Relaxed structures: amorphous SiO2/HfO2 with an oxide layer of 75% Dy and 25% Ho

Each slab has the added oxide between SiO2 below and HfO2 above. Learned potentials melted, quenched and relaxed it. DFT then relaxed only its middle, for up to 12 steps.

A slab (Dy6Hf24Ho2O108Si24), relaxed in r2SCAN:
164
Lattice="10.5 0 0 0 10.5 0 0 0 29" pbc="T T F"
O 4.412 6.795 5.18
O 7.144 5.593 5.281
O 6.762 8.245 5.319
O 9.366 8.758 5.328
O 7.743 0.365 5.513
O 1.712 7.989 5.51
O 1.966 5.513 5.716
Si 6.051 6.814 5.695
O 9.973 4.476 5.762
Si 2.872 6.86 5.9
Si 7.913 9.271 5.908
O 7.751 3.126 6.059
Si 8.308 4.665 6.085
Si 0.274 8.526 6.148
O 5.55 1.588 6.189
Si 7.18 1.645 6.389
Si 0.908 4.649 6.621
O 0.64 10.018 6.639
O 3.124 0.401 6.74
O 1.903 3.441 7.144
Si 4.538 0.977 7.307
O 5.881 6.712 7.306
O 10.245 7.582 7.347
O 8.402 5.485 7.482
O 3.268 7.054 7.478
Si 1.796 0.036 7.61
O 7.734 9.245 7.557
O 4.245 4.676 7.682
O 7.498 1.3 7.967
O 0.429 5.288 8.054
Si 4.544 6.226 8.065
Si 9.655 6.299 8.132
Si 3.195 3.532 8.156
O 5.365 10.351 8.158
O 4.045 2.17 8.265
O 1.057 1.199 8.504
Si 6.973 10.341 8.516
O 2.264 9.379 8.655
O 9.007 6.959 9.434
O 4.638 6.492 9.644
O 2.85 3.962 9.702
O 7.153 9.96 10.024
Si 0.815 1.061 10.151
Si 2.564 9.145 10.211
O 2.241 7.558 10.504
O 9.779 0.806 10.608
Si 3.819 7.194 10.839
O 4.155 8.895 10.824
O 1.223 2.42 10.904
O 1.768 10.389 10.858
Si 8.606 6.951 10.98
Si 2.344 3.557 11.189
O 7.056 7.114 11.437
O 9.322 5.639 11.521
O 9.271 8.314 11.641
Ho 6.567 9.293 11.854
O 1.582 4.71 12.03
Si 9.261 0.922 12.181
O 3.502 2.964 12.172
O 4.119 6.469 12.211
O 7.714 0.554 12.513
O 9.421 2.488 12.621
Hf 10.101 4.413 12.775
Si 10.193 8.709 12.892
O 10.258 10.342 12.954
O 1.139 8.098 13.208
Dy 6.128 5.987 13.368
O 5.542 3.849 13.528
Si 4.08 3.159 13.703
O 8.291 4.666 13.812
Ho 2.501 6.037 13.938
O 6.747 8.249 13.958
Dy 7.456 2.622 14.122
O 4.448 1.683 14.336
O 9.422 8.307 14.325
O 0.4 5.257 14.354
O 3.038 3.926 14.68
O 4.597 6.497 14.71
O 8.944 1.425 15.033
O 3.141 9.922 15.015
Si 7.936 8.36 15.075
Dy 1.078 9.065 15.281
Si 4.041 0.684 15.562
O 2.236 7.324 15.8
Dy 9.278 5.04 15.863
Dy 4.462 8.259 15.868
O 7.881 9.692 15.929
O 7.55 3.558 16.116
O 7.891 7.058 16.061
O 5.389 10.461 16.083
O 0.632 0.477 16.262
Si 9.878 1.558 16.294
O 10.456 3.093 16.424
O 3.266 1.402 16.798
Dy 2.162 3.552 17.04
Hf 6.992 10.428 17.533
O 3.254 5.435 17.561
O 0.572 5.513 17.571
O 9.004 1.211 17.716
O 5.845 8.513 17.666
O 0.664 8.734 17.662
O 3.223 8.836 17.714
O 6.175 1.835 17.881
O 8.452 5.348 17.881
O 5.968 5.377 17.933
Hf 2.033 6.983 17.924
Hf 1.909 0.064 18.035
Hf 7.154 3.683 18.041
Hf 7.305 7.066 18.249
O 1.313 1.915 18.316
O 8.225 9.063 18.483
O 3.558 3.36 18.932
Hf 4.464 5.215 19.238
Hf 4.73 1.796 19.334
O 8.722 3.429 19.332
Hf 9.944 5.263 19.291
Hf 9.957 8.637 19.333
Hf 4.587 8.785 19.332
O 3.428 0.181 19.416
Hf 10.146 2.002 19.351
O 3.453 7.037 19.49
O 0.787 7.026 19.724
O 8.783 6.968 19.653
O 5.995 10.442 19.651
O 0.485 10.471 19.703
O 5.918 3.559 19.832
O 5.992 7.152 19.832
O 0.689 3.7 19.857
O 10.051 1.805 21.429
O 10.05 5.304 21.429
O 10.049 8.805 21.429
O 4.797 1.807 21.453
O 4.796 5.306 21.452
O 4.796 8.805 21.453
O 2.079 1.799 21.638
O 7.324 1.808 21.637
O 2.078 5.301 21.636
O 7.323 5.305 21.637
O 2.079 8.801 21.639
O 7.321 8.806 21.639
Hf 0.965 0.05 21.917
Hf 6.209 0.057 21.934
Hf 0.964 3.55 21.914
Hf 6.209 3.556 21.935
Hf 0.964 7.051 21.914
Hf 6.209 7.055 21.934
Hf 3.544 1.799 23.036
Hf 8.801 1.805 23.017
Hf 3.543 5.3 23.034
Hf 8.801 5.304 23.017
Hf 3.545 8.8 23.036
Hf 8.8 8.804 23.017
O 4.839 0.054 23.409
O 10.092 0.055 23.385
O 4.84 3.553 23.41
O 10.095 3.552 23.385
O 4.84 7.051 23.409
O 10.094 7.055 23.384
O 2.396 0.05 23.457
O 7.653 0.058 23.452
O 2.397 3.55 23.452
O 7.655 3.557 23.453
O 2.396 7.049 23.452
O 7.654 7.054 23.451

A slab (Dy6Hf24Ho2O108Si24), relaxed in r2SCAN:
164
Lattice="10.5 0 0 0 10.5 0 0 0 29" pbc="T T F"
O 4.008 6.889 5.341
O 0.987 2.714 5.479
O 1.86 5.415 5.468
O 1.375 8.033 5.525
O 0.278 0.039 5.672
O 5.607 4.732 5.712
O 6.736 7.254 5.726
Si 2.464 6.873 5.938
O 9.162 8.438 5.879
Si 5.41 6.345 6.035
O 5.872 1.86 6.062
Si 0.933 4.253 6.101
O 9.908 4.815 6.206
Si 0.179 8.973 6.178
Si 1.073 1.298 6.331
O 6.916 9.828 6.325
Si 6.163 3.413 6.529
O 7.766 3.491 6.547
Si 7.649 8.38 6.517
O 2.594 0.757 6.552
Si 6.219 0.589 7.059
Si 8.824 4.387 7.347
O 1.383 4.031 7.63
O 5.21 6.527 7.634
O 2.664 7.051 7.558
O 4.829 0.07 7.755
O 0.377 8.959 7.777
O 0.527 1.597 7.861
Si 3.307 0.58 8.007
O 5.564 3.476 8.03
O 8.032 5.595 8.027
O 7.77 8.082 8.127
O 7.292 1.156 8.171
Si 3.836 6.4 8.485
O 3.392 2.081 8.63
Si 0.557 3.048 8.609
O 9.531 3.603 8.587
O 3.46 4.846 8.608
Si 4.21 3.451 8.893
O 2.446 10.055 8.969
Si 8.065 6.849 9.082
Si 1.257 8.955 9.175
Si 7.13 0.178 9.639
O 4.266 7.399 9.691
O 1.602 7.482 9.82
O 9.282 7.456 9.966
O 6.081 9.389 9.951
O 6.795 6.708 10.114
O 8.53 10.058 10.08
O 0.777 3.143 10.21
O 0.396 9.622 10.385
O 4.561 3.626 10.483
Si 5.605 7.894 10.497
O 6.728 1.398 10.602
Si 9.446 8.909 10.784
O 8.722 4.5 11.049
Si 1.669 6.64 11.238
O 3.024 5.705 11.283
Si 10.239 4.126 11.418
O 0.493 5.562 11.368
Dy 1.414 1.499 11.749
Si 3.765 4.319 11.75
O 3.017 0.141 12.007
Ho 6.971 5.254 12.016
O 5.448 7.538 12.045
Si 6.663 1.55 12.192
O 9.354 8.614 12.323
O 2.796 3.25 12.454
O 1.783 7.636 12.501
O 0.018 3.119 12.624
O 6.958 3.078 12.642
O 5.206 1.278 12.737
O 7.663 0.508 12.945
O 4.836 4.824 12.858
Si 3.981 0.372 13.248
O 0.579 0.557 13.429
Ho 3.658 7.362 13.581
O 7.802 5.153 14.017
Dy 0.258 8.868 13.98
O 4.397 9.477 14.006
Si 8.076 0.601 14.518
O 3.361 1.271 14.499
Dy 3.341 3.704 14.642
O 8.774 2.127 14.65
Hf 7.069 3.34 14.706
Hf 0.258 1.701 15.02
O 2.962 5.8 14.979
O 10.269 6.955 15.106
O 9.14 10.078 15.07
O 2.28 8.349 15.17
O 6.772 0.959 15.452
O 1.334 3.292 15.614
O 5.334 3.589 15.602
Hf 8.731 5.896 15.667
Dy 3.331 10.036 15.892
O 1.293 0.251 15.967
O 7.333 7.118 16.172
O 7.727 4.138 16.416
Dy 1.572 6.724 16.473
O 10.184 1.868 17.146
O 10.026 5.264 17.277
O 5.064 9.039 17.395
Dy 6.471 0.266 17.507
Hf 6.046 3.877 17.644
O 0.19 8.868 17.607
O 5.167 1.988 17.695
Hf 0.788 3.555 17.684
O 5.233 5.699 17.684
O 2.369 4.86 17.842
Hf 0.79 0.324 17.927
Hf 6.475 7.487 17.877
O 7.655 9.225 18.251
O 2.814 10.359 18.26
O 2.788 7.383 18.441
O 1.993 2.141 18.51
O 7.465 4.041 18.988
O 7.95 6.898 18.998
Hf 3.722 5.63 19.062
Hf 9.414 8.617 19.105
Hf 3.826 1.797 19.165
Hf 9.058 5.214 19.206
Hf 3.859 8.899 19.161
O 4.625 3.711 19.46
O 10.483 3.808 19.544
O 5.046 0.141 19.615
O 5.11 7.277 19.619
O 10.3 10.436 19.63
O 10.38 6.96 19.678
O 3.851 1.869 21.271
O 9.101 1.872 21.26
O 3.851 5.368 21.271
O 9.105 5.374 21.257
O 3.847 8.876 21.272
O 9.101 8.883 21.257
O 1.133 1.873 21.463
O 6.379 1.87 21.465
O 1.133 5.371 21.459
O 6.379 5.374 21.457
O 1.13 8.875 21.464
O 6.377 8.873 21.459
Hf 0.017 0.125 21.745
Hf 0.018 3.621 21.742
Hf 0.02 7.123 21.741
Hf 5.263 0.122 21.755
Hf 5.266 3.621 21.752
Hf 5.265 7.122 21.752
Hf 7.856 1.871 22.848
Hf 7.855 5.374 22.842
Hf 7.854 8.874 22.843
Hf 2.603 1.87 22.857
Hf 2.602 5.368 22.855
Hf 2.601 8.872 22.858
O 3.898 0.121 23.233
O 9.15 0.125 23.22
O 3.899 3.618 23.227
O 9.15 3.624 23.213
O 3.9 7.121 23.228
O 9.152 7.126 23.21
O 1.455 0.123 23.278
O 6.709 0.12 23.276
O 1.455 3.622 23.279
O 6.71 3.626 23.273
O 1.457 7.12 23.273
O 6.711 7.124 23.271

A slab (Dy6Hf24Ho2O108Si24), relaxed in r2SCAN:
164
Lattice="10.5 0 0 0 10.5 0 0 0 29" pbc="T T F"
O 7.545 0.778 5.131
O 10.329 0.141 5.247
O 1.851 8.677 5.359
O 4.796 1.503 5.475
O 2.276 0.732 5.625
O 6.737 3.185 5.643
O 2.401 5.958 5.577
Si 8.825 0.057 5.86
Si 6.364 1.635 5.888
O 4.416 7.71 5.86
O 8.548 8.969 5.855
Si 2.773 7.508 6.013
Si 1.202 10.078 5.953
O 2.776 3.269 6.135
O 6.147 5.694 6.055
Si 3.366 1.736 6.242
Si 2.027 4.667 6.545
O 0.393 4.509 6.591
Si 6.69 4.343 6.756
O 9.346 6.672 6.796
Si 5.548 6.995 6.817
Si 8.456 7.984 7.121
O 8.212 4.478 7.299
O 6.854 7.806 7.329
O 8.913 0.657 7.392
Si 9.656 5.201 7.407
O 6.475 1.238 7.471
O 0.888 9.844 7.543
O 2.497 7.604 7.612
O 3.584 1.217 7.758
O 5.593 3.934 7.898
O 2.55 5.073 8.033
O 4.798 6.534 8.177
O 9.142 8.653 8.425
Si 7.773 1.135 8.454
Si 3.217 6.475 8.523
Si 0.05 9.358 8.845
O 10.115 5.268 8.954
O 8.379 2.423 9.221
Si 4.141 1.159 9.29
O 0.764 8.007 9.381
Si 5.478 3.708 9.498
O 7.319 0.043 9.633
O 5.436 2.1 9.645
O 4.692 10.222 9.791
O 4.052 4.2 10.051
O 2.935 6.892 10.081
O 1.403 3.704 10.229
O 10.427 10.262 10.18
O 2.982 1.732 10.252
O 6.816 4.219 10.277
Si 0.269 4.805 10.308
Si 8.104 3.259 10.594
Si 6.101 10.039 10.628
Si 1.501 7.423 10.653
Si 2.879 3.268 10.802
O 9.431 4.196 11.032
O 6.062 8.491 11.149
O 0.773 6.062 11.193
Si 0.058 9.688 11.736
O 1.294 8.569 11.809
O 8.019 2.436 11.924
O 6.199 0.4 12.054
O 9.123 8.889 12.137
O 3.039 3.474 12.342
Si 5.578 7.89 12.625
O 0.071 0.408 12.738
O 4.687 6.594 12.696
O 9.377 6.416 13.245
Dy 8.533 0.881 13.296
Ho 9.596 4.318 13.294
Si 8.661 7.843 13.331
O 7.036 7.65 13.427
O 4.852 9.155 13.433
Si 5.64 0.075 13.617
Dy 3.265 5.177 13.654
O 1.045 4.675 13.984
O 4.934 1.35 14.305
O 8.834 2.697 14.391
O 7.007 10.206 14.43
O 9.159 8.372 14.79
Dy 0.442 6.773 15.124
O 2.573 6.601 15.184
O 3.498 3.872 15.464
O 6.659 4.067 15.637
Hf 5.192 2.777 15.775
Dy 1.252 3.512 15.98
O 9.932 4.944 16.023
Ho 7.225 8.427 15.978
O 6.863 1.608 16.325
Hf 8.336 3.009 16.302
O 10.191 1.981 16.384
O 5.607 7.117 16.81
Dy 3.359 6.191 17.162
O 0.827 7.222 17.279
O 8.308 7.001 17.427
O 7.827 9.668 17.64
O 4.719 2.073 17.675
O 1.751 2.179 17.84
O 1.445 4.758 17.813
O 8.267 4.407 17.939
O 4.956 4.733 17.872
O 4.889 10.026 17.946
O 1.546 10.178 17.867
Hf 10.467 1.001 18.145
Hf 6.645 5.905 18.069
Hf 10.029 5.88 18.056
Hf 6.581 0.788 18.195
O 8.479 1.748 18.183
Hf 3.204 0.771 18.408
O 3.381 7.554 18.864
Dy 1.326 8.485 19.245
O 6.548 7.453 19.416
Hf 8.345 8.638 19.367
Hf 1.573 3.54 19.475
Hf 4.854 3.51 19.481
O 9.892 7.354 19.497
Hf 4.886 8.673 19.478
O 6.53 2.262 19.609
Hf 8.425 3.24 19.593
O 9.942 10.01 19.627
O 10.382 2.279 19.667
O 3.241 2.206 19.824
O 10.147 4.739 19.835
O 6.652 4.775 19.921
O 6.679 10.023 19.933
O 3.178 4.76 19.961
O 3.22 9.979 19.961
O 1.396 3.624 21.582
O 4.897 3.624 21.58
O 8.4 3.626 21.578
O 1.389 8.875 21.575
O 4.898 8.874 21.575
O 8.409 8.876 21.575
O 1.397 0.902 21.769
O 4.898 0.899 21.771
O 8.4 0.902 21.766
O 1.395 6.15 21.771
O 4.896 6.149 21.772
O 8.397 6.152 21.767
Hf 3.144 5.035 22.065
Hf 6.647 5.035 22.062
Hf 10.145 5.033 22.062
Hf 3.145 10.288 22.058
Hf 6.65 10.287 22.056
Hf 10.148 10.283 22.06
Hf 1.397 2.368 23.164
Hf 4.898 2.371 23.161
Hf 8.4 2.369 23.16
Hf 1.394 7.622 23.159
Hf 4.897 7.621 23.158
Hf 8.399 7.621 23.158
O 3.147 3.664 23.537
O 6.649 3.663 23.533
O 10.143 3.661 23.536
O 3.143 8.915 23.526
O 6.65 8.914 23.526
O 10.148 8.913 23.538
O 3.147 1.222 23.585
O 6.649 1.222 23.584
O 10.147 1.218 23.587
O 3.145 6.475 23.587
O 6.647 6.474 23.585
O 10.144 6.47 23.587

A slab (Dy6Hf24Ho2O108Si24), relaxed in r2SCAN:
164
Lattice="10.5 0 0 0 10.5 0 0 0 29" pbc="T T F"
O 3.939 5.173 5.289
O 6.318 6.711 5.266
O 8.316 8.392 5.445
O 1.421 1.264 5.52
O 9.181 1.003 5.586
O 1.202 4.577 5.585
O 3.978 0.631 5.721
O 0.269 9.429 5.721
O 8.992 4.563 5.783
O 10.44 6.802 5.792
O 5.67 9.144 5.753
O 6.534 1.057 5.945
Si 5.37 5.598 5.958
Si 6.825 8.054 6.027
Si 0.126 0.5 6.104
O 6.305 4.277 6.114
Si 2.709 4.539 6.177
Si 9.786 8.22 6.151
Si 10.389 5.257 6.265
Si 5.329 0.082 6.395
Si 2.78 1.459 6.389
O 3.137 3.019 6.474
Si 7.97 1.132 6.668
Si 7.769 4.099 6.773
O 8.038 2.604 7.303
O 4.993 6.322 7.359
O 2.613 5.385 7.561
O 0.086 0.824 7.716
O 7.034 8.044 7.656
O 9.595 8.329 7.766
O 8.042 10.459 7.78
O 2.591 0.856 7.89
O 10.423 5.112 7.9
O 5.168 0.045 8.018
O 7.86 4.992 8.122
O 3.003 7.57 8.308
Si 8.206 8.943 8.345
Si 3.793 6.082 8.402
Si 1.27 0.757 8.817
Si 9.235 4.966 8.992
O 1.305 9.712 9.349
Si 2.389 8.497 9.436
Si 4.777 10.353 9.586
O 1.217 2.023 9.794
O 4.239 5.756 9.887
O 8.46 8.879 9.926
O 3.698 9.208 10.036
O 8.824 3.79 10.056
O 9.852 6.102 10.059
O 1.598 4.714 10.156
O 4.246 1.178 10.325
O 6.07 9.788 10.357
O 1.68 7.482 10.518
O 6.274 4.5 10.75
Si 0.837 6.058 10.744
Si 1.553 3.222 10.827
O 6.332 7.165 10.892
Si 5.418 5.814 11.022
Si 7.688 3.796 11.285
Si 9.006 9.216 11.431
Si 6.256 8.679 11.51
O 9.927 -0.001 11.568
O 2.996 2.954 11.615
Si 3.569 1.367 11.817
O 7.35 2.328 11.805
O 2.271 0.416 12.072
O 0.541 3.276 12.059
O 9.861 8.012 12.104
O 0.914 5.954 12.348
O 7.584 9.201 12.303
O 8.116 4.79 12.473
O 4.609 5.984 12.47
Dy 1.413 8.944 12.538
O 5.076 8.595 12.617
O 4.602 1.235 13.036
Dy 0.127 1.404 13.157
Dy 9.368 6.172 13.308
Si 4.413 7.336 13.417
Dy 1.986 4.31 13.598
Ho 6.918 1.639 13.72
O 2.866 7.697 13.731
O 0.329 9.882 14.147
O 8.962 2.178 14.2
O 1.821 2.336 14.348
O 0.124 4.908 14.664
O 5.47 2.892 14.783
O 4.979 7.207 14.923
Dy 3.657 1.625 15.12
O 8.75 7.341 15.117
O 3.357 10.061 15.42
Hf 9.774 8.978 15.535
O 2.587 4.701 15.802
O 7.437 4.907 15.819
O 1.176 7.79 15.826
O 8.102 10.05 15.806
Dy 9.222 3.462 15.939
Hf 3.297 8.323 16.017
Hf 0.989 5.883 16.24
Ho 6.794 6.976 16.328
O 7.475 2.157 16.478
Hf 6.125 3.619 16.509
O 5.043 8.487 17.163
O 4.307 2.51 17.275
O 9.992 5.187 17.301
O 4.991 5.305 17.328
O 9.921 1.893 17.366
O 9.986 9.446 17.447
Hf 8.387 0.555 17.541
Hf 3.207 4.266 17.852
O 1.954 5.914 18.072
O 2.544 8.686 18.073
O 7.145 6.696 18.392
O 6.714 0.642 18.581
O 6.579 3.609 18.641
O 1.578 3.475 18.686
Hf 4.331 8.889 18.926
Hf 5.384 1.948 19.138
Hf 0.576 9.204 19.094
O 1.552 0.405 19.201
Hf 0.351 1.953 19.171
Hf 0.26 5.342 19.162
Hf 5.897 5.502 19.191
O 9.486 0.26 19.546
O 10.199 7.255 19.519
O 4.269 0.298 19.626
O 4.218 3.857 19.611
O 9.664 3.718 19.693
O 4.442 7.055 19.657
O 0.316 1.979 21.265
O 5.567 1.98 21.267
O 0.317 5.488 21.263
O 5.567 5.485 21.267
O 0.318 8.986 21.264
O 5.567 8.986 21.267
O 3.039 1.989 21.461
O 8.289 1.99 21.46
O 3.04 5.488 21.462
O 8.288 5.489 21.459
O 3.039 8.988 21.46
O 8.291 8.987 21.46
Hf 4.155 0.238 21.75
Hf 9.405 0.239 21.748
Hf 9.402 3.74 21.75
Hf 9.405 7.238 21.748
Hf 4.154 3.739 21.753
Hf 4.154 7.24 21.75
Hf 1.569 1.986 22.849
Hf 1.568 5.487 22.849
Hf 1.569 8.987 22.849
Hf 6.819 1.986 22.851
Hf 6.819 5.488 22.851
Hf 6.821 8.987 22.85
O 0.275 0.238 23.221
O 5.527 0.239 23.223
O 0.276 3.74 23.219
O 5.526 3.737 23.225
O 0.275 7.24 23.221
O 5.526 7.242 23.223
O 2.716 0.238 23.274
O 7.968 0.237 23.273
O 2.717 3.737 23.277
O 7.967 3.739 23.277
O 2.717 7.237 23.275
O 7.968 7.236 23.275

A slab (Dy6Hf24Ho2O108Si24), relaxed in r2SCAN:
164
Lattice="10.5 0 0 0 10.5 0 0 0 30" pbc="T T F"
O 1.486 5.811 5.5
O 1.448 0.438 5.793
O 2.027 2.975 5.755
O 0.643 8.482 5.856
O 9.312 0.175 6.174
O 3.98 1.221 6.171
Si 1.259 4.335 6.213
O 6.756 0.891 6.336
O 10.128 4.132 6.252
Si 1.515 7.2 6.409
O 5.111 9.277 6.417
Si 0.287 9.986 6.415
Si 2.407 1.551 6.489
O 3.102 7.544 6.622
Si 5.26 0.381 6.742
Si 8.188 0.898 7.148
Si 4.492 8.036 7.3
O 7.865 5.227 7.429
O 8.543 2.497 7.475
Si 9.067 4.085 7.508
O 5.612 6.841 7.496
O 1.867 4.511 7.716
O 0.76 6.857 7.815
O 0.387 9.993 8.039
O 2.063 1.444 8.12
O 5.217 0.581 8.342
Si 6.961 6.324 8.295
O 8.077 10.421 8.494
Si 0.943 5.465 8.636
O 7.754 7.709 8.727
O 10.018 4.666 8.759
O 4.125 8.691 8.757
Si 0.948 0.635 9.04
Si 7.746 9.156 9.426
Si 4.861 9.972 9.45
O 0.082 2 9.558
O 6.76 5.465 9.7
O 1.727 5.857 9.959
O 6.282 9.383 10.048
O 0.954 10.102 10.356
O 8.393 3.402 10.539
O 8.841 9.125 10.629
O 4.101 0.146 10.682
Si 9.992 3.061 10.745
Si 7.336 4.608 10.997
Si 10.421 9.093 11.153
O 0.123 4.498 11.266
O 0.27 7.502 11.315
Si 0.918 5.947 11.358
O 6.106 3.953 11.819
O 10.369 2.097 12.012
O 8.15 5.628 11.974
Si 4.372 0.432 12.306
O 4.373 2.117 12.527
O 1.897 5.879 12.577
O 10.11 9.87 12.569
O 5.739 10.23 12.765
Si 9.8 0.961 13.003
O 3.02 0.102 13.086
O 8.216 1.046 13.149
Si 5.181 3.457 13.081
Dy 7.653 9.366 13.171
O 3.982 4.524 13.42
Si 8.294 5.822 13.603
Si 2.586 5.265 13.918
O 8.607 7.402 13.913
Ho 2.261 1.867 14.018
O 6.75 5.585 14.127
O 0.199 1.182 14.312
O 9.288 4.862 14.393
O 5.937 3.082 14.456
O 1.696 4.029 14.52
O 2.719 6.514 14.881
O 6.034 7.814 15.044
O 8.436 9.949 15.208
Dy 7.223 1.476 15.278
Si 6.199 6.204 15.498
O 3.677 2.026 15.572
O 5.482 10.457 15.575
O 1.961 10.216 15.768
Dy 10.44 3.931 15.995
Si 5.59 8.949 16.118
O 4.914 5.611 16.179
Dy 8.721 7.969 16.152
Hf 10.402 0.437 16.282
O 9.053 2.041 16.259
Dy 1.977 7.845 16.349
Hf 3.597 0.33 16.528
O 1.213 2.117 16.644
Ho 4.632 3.599 16.621
O 7.377 6.116 16.669
O 0.009 8.894 16.65
O 4.129 8.765 16.787
O 0.734 5.904 16.926
O 6.838 8.898 17.144
O 6.126 2.168 17.191
O 0.061 0.632 18.365
O 3.136 0.88 18.404
O 3.018 3.862 18.396
O 2.507 7.26 18.42
O 0.344 3.835 18.525
O 8.252 3.948 18.643
Hf 1.636 5.501 18.649
O 8.544 7.521 18.632
Hf 1.412 2.117 18.671
Hf 7.221 5.775 18.749
O 7.837 0.466 18.924
Hf 6.957 2.353 18.977
O 5.689 4.369 18.961
Hf 6.98 9.03 19.12
O 5.988 7.194 19.405
O 5.197 9.684 19.548
Dy 3.925 7.668 19.995
O 0.264 5.84 20.121
Hf 9.546 0.428 20.159
O 5.346 2.084 20.154
Hf 4.124 3.849 20.174
Hf 9.577 3.936 20.206
O 0.121 9.234 20.25
Hf 3.936 0.513 20.259
Hf 9.686 7.562 20.317
O 0.167 2.154 20.387
O 3.091 5.586 20.546
O 2.801 2.3 20.62
O 8.186 5.702 20.623
O 8.173 2.364 20.71
O 8.14 9.147 20.759
O 2.874 9.398 20.765
O 9.335 0.512 22.339
O 4.092 4.005 22.348
O 9.337 4.009 22.342
O 9.339 7.506 22.343
O 4.088 0.502 22.351
O 4.092 7.497 22.354
O 1.561 0.497 22.535
O 6.808 0.512 22.543
O 1.562 3.997 22.537
O 6.81 4.014 22.547
O 1.566 7.496 22.542
O 6.81 7.509 22.546
Hf 2.678 2.249 22.828
Hf 7.923 2.262 22.827
Hf 2.68 5.745 22.832
Hf 7.925 5.761 22.832
Hf 2.678 9.248 22.833
Hf 7.923 9.261 22.826
Hf 0.088 0.5 23.923
Hf 5.339 0.507 23.936
Hf 0.089 3.998 23.926
Hf 5.339 4.007 23.938
Hf 0.09 7.498 23.927
Hf 5.341 7.505 23.941
O 1.237 2.246 24.349
O 4.045 2.257 24.305
O 9.296 2.257 24.299
O 4.042 5.749 24.314
O 9.293 5.756 24.305
O 4.042 9.254 24.312
O 9.292 9.261 24.297
O 6.488 2.259 24.358
O 1.234 5.745 24.351
O 6.487 5.761 24.364
O 1.233 9.247 24.35
O 6.485 9.259 24.355

A slab (Dy6Hf24Ho2O108Si24), relaxed in r2SCAN:
164
Lattice="10.5 0 0 0 10.5 0 0 0 29" pbc="T T F"
O 3.78 10.468 5.15
O 1.109 0.936 5.229
O 9.047 0.356 5.439
O 6.567 9.819 5.409
O 8.426 7.992 5.567
Si 2.573 0.771 5.909
Si 8.095 9.594 5.941
Si 10.237 1.318 6.064
O 10.096 2.97 6.074
O 6.473 6.124 6.066
Si 5.128 10.182 6.074
O 3.135 2.263 6.248
O 8.878 5.301 6.313
Si 7.968 6.648 6.423
O 5.051 3.951 6.593
O 5.435 1.147 6.756
Si 4.541 2.48 7.044
Si 9.962 4.317 7.036
O 4.681 8.892 6.959
Si 5.628 5.337 7.216
O 0.673 5.413 7.315
O 2.347 10.496 7.345
O 10.433 0.871 7.618
O 8.275 9.634 7.553
O 2.32 7.533 7.734
O 4.578 6.407 7.824
O 7.896 7.128 7.992
Si 3.906 7.888 7.973
Si 0.96 6.769 8.209
O 10.276 7.886 8.197
Si 1.273 0.52 8.449
O 6.603 4.826 8.415
O 9.624 3.639 8.483
Si 8.754 8.41 8.505
O 4.354 2.448 8.65
O 1.82 1.901 9.136
O 2.593 4.378 9.49
O 3.838 8.501 9.455
O 1.468 9.886 9.623
Si 3.044 2.822 9.688
O 6.254 10.01 9.674
O 0.994 6.443 9.805
Si 6.774 4.7 10.03
Si 9.472 3.601 10.095
O 8.621 8.807 10.073
O 8.367 4.73 10.421
Si 2.916 9.407 10.441
O 9.19 2.062 10.506
Si 1.558 5.085 10.521
O 6.081 6.088 10.52
Ho 5.502 1.362 10.611
O 6.232 3.323 10.592
O 0.338 4.089 10.84
Si 7.223 9.466 10.784
O 3.853 -0.001 11.118
O 3.545 2.623 11.199
Ho 0.131 8.453 11.417
O 7.527 0.361 11.647
O 2.229 8.639 11.671
O 6.789 8.306 11.841
Si 9.029 1.128 11.858
O 2.169 5.582 11.902
Si 6 6.831 11.941
O 10.042 10.407 11.976
O 4.444 7.23 12.222
O 10.048 7.03 12.784
Si 3.358 6.204 12.912
O 8.997 2.135 13.075
O 6.665 5.973 13.069
O 4.137 4.87 13.32
Hf 3.299 2.962 13.518
Dy 3.447 9.415 13.555
O 1.478 3.319 13.755
O 3.481 1.085 13.946
O 2.443 7.052 13.908
Dy 0.636 5.332 13.999
O 9.027 4.609 14.13
Dy 8.335 6.814 14.089
Si 8.722 3.006 14.434
O 7.176 2.86 14.816
O 1.769 9.493 14.814
O 4.769 8.594 15.063
O 9.789 2.438 15.54
O 3.765 3.655 15.537
Dy 6.177 4.545 15.616
O 9.925 6.717 15.609
Dy 1.011 0.851 15.721
O 6.711 6.79 15.679
O 1.754 5.67 15.872
Hf 1.094 7.991 15.997
Si 5.299 7.493 16.077
O 4.348 6.127 16.183
O 10.239 9.521 16.189
Si 3.146 5.01 16.296
O 7.925 4.638 17.118
O 2.767 0.976 17.398
O 2.553 8.417 17.391
Hf 9.088 6.247 17.545
O 5.508 4.005 17.601
O 5.363 8.189 17.564
O 8.091 0.824 17.705
O 0.183 1.019 17.727
O 8.091 8.087 17.653
O 5.305 0.936 17.788
Dy 9.245 2.794 17.797
O 2.893 4.376 17.769
O 0.144 7.661 17.971
Hf 9.258 9.734 18.032
Hf 4.056 9.813 18.023
Hf 4.114 2.613 18.068
O 10.415 4.8 18.146
Hf 6.63 4.541 19.222
Hf 6.701 7.928 19.246
Hf 1.438 1.015 19.276
Hf 6.773 0.961 19.254
Hf 1.481 4.361 19.287
O 7.983 6.168 19.316
Hf 1.58 8.124 19.267
O 7.736 2.818 19.372
O 2.659 2.618 19.486
O 2.719 9.855 19.527
O 1.912 6.245 19.624
O 7.829 9.678 19.611
O 0.124 2.686 19.722
O 5.25 2.701 19.75
O 5.45 6.23 19.727
O 5.298 9.642 19.67
O 0.118 9.716 19.66
O 1.201 0.963 21.376
O 6.454 0.964 21.381
O 1.204 4.459 21.374
O 6.453 4.465 21.382
O 1.203 7.961 21.375
O 6.456 7.96 21.38
O 3.928 0.966 21.578
O 9.174 0.965 21.569
O 3.927 4.467 21.576
O 9.176 4.467 21.569
O 3.926 7.968 21.578
O 9.178 7.964 21.57
Hf 5.043 2.718 21.866
Hf 10.291 2.715 21.855
Hf 5.04 6.218 21.868
Hf 10.292 6.215 21.856
Hf 5.042 9.716 21.869
Hf 10.291 9.716 21.857
Hf 2.455 0.965 22.962
Hf 7.708 0.963 22.963
Hf 2.454 4.463 22.962
Hf 7.71 4.465 22.963
Hf 2.453 7.964 22.963
Hf 7.71 7.962 22.963
O 1.161 2.716 23.33
O 6.415 2.718 23.338
O 1.161 6.215 23.331
O 6.414 6.22 23.338
O 1.162 9.715 23.331
O 6.416 9.714 23.338
O 3.603 2.715 23.39
O 8.855 2.715 23.382
O 3.6 6.215 23.391
O 8.858 6.213 23.386
O 3.602 9.716 23.393
O 8.857 9.714 23.385
